Relaxed point defects in TaW3 (Immm)

Each is one defect in a periodic cell, named by the atoms that it adds and removes. Nearby atoms may have rearranged, and its site needn't be the most stable one. Unless it was free, the lattice is the bulk crystal's, which may come from another functional.

Cu in place of one Ta atom (CuTa11W36), relaxed in r2SCAN:
48
Lattice="3.1957 9.0323 0 9.587 0 0 0 4.5162 -9.0516" pbc="T T T"
Ta 9.592 9.016 -9.051
Cu 0.006 4.52 -9.049
Ta 3.186 4.522 -9.047
W 1.59 6.758 -9.05
W 8.01 6.759 -9.048
Ta 6.397 9.035 -9.05
Ta 3.202 9.055 -9.049
W 7.993 11.291 -9.047
W 11.203 11.314 -9.05
W 1.588 4.515 -6.771
W 4.799 4.521 -6.757
W 8.011 4.52 -6.773
W 9.593 6.742 -6.841
W 3.196 6.776 -6.824
W 6.403 6.764 -6.824
W 4.799 9.042 -6.757
W 7.995 9.029 -6.759
W 11.19 9.036 -6.761
W 3.201 11.324 -6.838
W 6.392 11.308 -6.822
W 9.596 11.296 -6.83
Ta 1.602 2.261 -4.522
Ta 4.799 2.261 -4.524
Ta 7.995 2.26 -4.526
W 3.201 4.528 -4.505
W 6.394 4.517 -4.512
W 9.592 4.513 -4.519
Ta 1.603 6.777 -4.524
Ta 4.798 6.785 -4.52
Ta 7.995 6.77 -4.528
W 3.201 9.041 -4.528
W 6.399 9.037 -4.536
W 9.592 9.026 -4.543
W 1.604 4.519 -2.287
W 4.799 4.525 -2.289
W 7.994 4.513 -2.291
W 4.782 9.034 -2.275
W 7.994 9.033 -2.291
W 11.206 9.038 -2.277
W 6.401 2.246 -2.225
W 9.592 2.231 -2.21
W 3.197 2.258 -2.219
W 3.2 6.812 -2.207
W 6.39 6.79 -2.224
W 9.597 6.779 -2.224
Ta 6.41 0 -0.001
W 4.8 2.264 -0.001
W 4.783 6.795 0

Cu in place of one W atom (CuTa12W35), relaxed in r2SCAN:
48
Lattice="3.1957 9.0323 0 9.587 0 0 0 4.5162 -9.0516" pbc="T T T"
Ta 6.391 4.518 -9.05
Ta 9.596 9.015 -9.05
W 4.782 6.775 -9.05
W 4.794 11.306 -9.05
W 1.599 4.532 -6.764
W 4.788 4.528 -6.761
W 7.993 4.52 -6.765
W 3.189 6.773 -6.828
W 6.392 6.776 -6.814
W 9.596 6.773 -6.83
W 4.79 9.029 -6.761
W 7.994 9.022 -6.762
W 11.185 9.012 -6.766
W 3.196 11.29 -6.828
W 6.392 11.291 -6.825
W 9.587 11.289 -6.826
Ta 1.598 2.262 -4.53
W 3.197 4.517 -4.524
W 6.391 4.516 -4.526
W 9.586 4.516 -4.527
Ta 1.597 6.77 -4.521
Ta 4.794 6.78 -4.509
Ta 7.988 6.773 -4.513
W 3.196 9.032 -4.526
W 6.392 9.036 -4.526
W 9.586 9.028 -4.526
Ta 7.991 11.292 -4.539
Ta 11.184 11.285 -4.542
W 1.597 4.5 -2.287
W 4.789 4.512 -2.286
W 7.994 4.505 -2.291
W 7.984 9.043 -2.29
W 11.188 9.036 -2.29
W 4.793 9.053 -2.285
W 3.187 2.26 -2.221
W 6.391 2.256 -2.237
W 9.594 2.259 -2.224
W 3.195 6.775 -2.224
W 6.391 6.776 -2.225
W 9.586 6.773 -2.226
Ta 0.011 0.02 -0.001
Ta 3.187 0.017 -0.001
Cu 1.598 2.258 0
W 8 2.258 -0.002
Ta 3.185 4.496 0.001
Ta 6.392 4.515 -0.002
W 7.989 6.774 0
W 11.184 6.758 -0.002
